Relaxed structures: Fm-3m Al(100) on P21/m ZrSe3(001)

8 cells of Al(100) on 3 of ZrSe3(001), with [011] along [100]; the film is strained by +0.3% and −3.7% in the plane and +2.1% along its normal. The learned potential PET-MAD placed the film on the substrate, for up to three pairs of terminations. DFT then relaxed up to 6 Å on each side of the interface, with the rest of the substrate held and the rest of the film rigid, and the same atoms of each slab alone.

The interface (Al48Se54Zr18), relaxed in r2SCAN+rVV10:
120
Lattice="0 5.4177 0 -11.283 0 0 0 0 51.2" pbc="T T F"
Se -10.35 2.155 6.684
Se -6.589 2.155 6.684
Se -2.828 2.155 6.684
Se -10.341 5.232 6.659
Se -6.58 5.232 6.659
Se -2.819 5.232 6.659
Zr -8.465 0.978 8.304
Zr -4.704 0.978 8.304
Zr -0.943 0.978 8.304
Se -8.462 3.69 9.291
Se -4.701 3.69 9.291
Se -0.94 3.69 9.291
Se -10.344 0.977 10.286
Se -6.583 0.977 10.286
Se -2.822 0.977 10.286
Zr -10.343 3.688 11.273
Zr -6.582 3.688 11.273
Zr -2.821 3.688 11.273
Se -8.462 2.49 12.877
Se -4.701 2.49 12.877
Se -0.94 2.49 12.877
Se -8.462 4.844 12.934
Se -4.701 4.844 12.934
Se -0.94 4.844 12.934
Se -10.343 1.056 16.114
Se -6.582 1.056 16.114
Se -2.821 1.056 16.114
Se -10.343 3.41 16.171
Se -6.582 3.41 16.171
Se -2.821 3.41 16.171
Zr -8.462 2.211 17.776
Zr -4.701 2.211 17.776
Zr -0.94 2.211 17.776
Se -8.462 4.924 18.748
Se -4.701 4.924 18.748
Se -0.94 4.924 18.748
Se -10.343 2.209 19.764
Se -6.582 2.209 19.764
Se -2.821 2.209 19.764
Zr -10.343 4.922 20.737
Zr -6.582 4.922 20.737
Zr -2.821 4.922 20.737
Se -8.462 3.724 22.341
Se -4.701 3.724 22.341
Se -0.94 3.724 22.341
Se -8.462 0.66 22.398
Se -4.701 0.66 22.398
Se -0.94 0.66 22.398
Se -10.343 2.29 25.578
Se -6.582 2.29 25.578
Se -2.821 2.29 25.578
Se -10.343 4.644 25.635
Se -6.582 4.644 25.635
Se -2.821 4.644 25.635
Zr -8.462 3.445 27.239
Zr -4.701 3.445 27.239
Zr -0.94 3.445 27.239
Se -4.72 0.739 28.241
Se -0.918 0.739 28.244
Se -8.465 0.739 28.262
Se -10.337 3.446 29.222
Se -6.587 3.446 29.217
Se -2.82 3.446 29.19
Zr -2.82 0.741 30.211
Zr -10.338 0.741 30.268
Zr -6.586 0.741 30.26
Se -4.675 2.107 31.734
Se -0.97 2.107 31.74
Se -4.675 4.793 31.733
Se -0.97 4.793 31.74
Se -8.457 2.106 31.816
Se -8.456 4.795 31.815
Al -9.916 2.105 34.31
Al -7.098 2.105 34.304
Al -4.273 2.099 34.285
Al -1.457 2.099 34.286
Al -9.916 4.807 34.311
Al -7.098 4.807 34.304
Al -4.274 4.813 34.285
Al -1.458 4.812 34.286
Al -8.505 0.749 36.31
Al -5.673 0.749 36.313
Al -2.866 0.749 36.316
Al -0.059 0.749 36.315
Al -8.505 3.458 36.321
Al -5.676 3.458 36.327
Al -2.865 3.458 36.329
Al -0.055 3.457 36.329
Al -9.92 2.103 38.409
Al -7.092 2.102 38.408
Al -4.268 2.102 38.397
Al -1.463 2.102 38.399
Al -9.92 4.813 38.409
Al -7.092 4.813 38.408
Al -4.268 4.814 38.397
Al -1.462 4.814 38.399
Al -8.507 0.749 40.471
Al -5.686 0.749 40.471
Al -2.865 0.749 40.471
Al -0.044 0.749 40.471
Al -8.507 3.458 40.471
Al -5.686 3.458 40.471
Al -2.865 3.458 40.471
Al -0.044 3.458 40.471
Al -9.917 2.102 42.516
Al -7.096 2.102 42.516
Al -4.276 2.102 42.516
Al -1.455 2.102 42.516
Al -9.917 4.811 42.516
Al -7.096 4.811 42.516
Al -4.276 4.811 42.516
Al -1.455 4.811 42.516
Al -8.506 0.748 44.571
Al -5.685 0.748 44.571
Al -2.864 0.748 44.571
Al -0.044 0.748 44.571
Al -8.506 3.456 44.571
Al -5.685 3.456 44.571
Al -2.864 3.456 44.571
Al -0.044 3.456 44.571

The strained slab of Fm-3m Al(100) alone (Al48), relaxed in r2SCAN+rVV10:
48
Lattice="0 5.4177 0 -11.283 0 0 0 0 24" pbc="T T F"
Al -9.914 2.111 6.841
Al -7.093 2.111 6.841
Al -4.272 2.111 6.841
Al -1.452 2.111 6.841
Al -9.914 4.82 6.841
Al -7.093 4.82 6.841
Al -4.272 4.82 6.841
Al -1.452 4.82 6.841
Al -8.504 0.756 8.892
Al -5.683 0.756 8.892
Al -2.862 0.756 8.892
Al -0.041 0.756 8.892
Al -8.504 3.465 8.892
Al -5.683 3.465 8.892
Al -2.862 3.465 8.892
Al -0.041 3.465 8.892
Al -9.914 2.111 10.962
Al -7.093 2.111 10.962
Al -4.272 2.111 10.962
Al -1.451 2.111 10.962
Al -9.914 4.82 10.962
Al -7.093 4.82 10.962
Al -4.272 4.82 10.962
Al -1.451 4.82 10.962
Al -8.503 0.757 13.019
Al -5.682 0.757 13.019
Al -2.861 0.757 13.019
Al -0.041 0.757 13.019
Al -8.503 3.466 13.019
Al -5.682 3.466 13.019
Al -2.861 3.466 13.019
Al -0.041 3.466 13.019
Al -9.913 2.11 15.064
Al -7.093 2.11 15.064
Al -4.272 2.11 15.064
Al -1.451 2.11 15.064
Al -9.913 4.819 15.064
Al -7.093 4.819 15.064
Al -4.272 4.819 15.064
Al -1.451 4.819 15.064
Al -8.502 0.755 17.119
Al -5.681 0.755 17.119
Al -2.861 0.755 17.119
Al -0.04 0.755 17.119
Al -8.502 3.464 17.119
Al -5.681 3.464 17.119
Al -2.861 3.464 17.119
Al -0.04 3.464 17.119
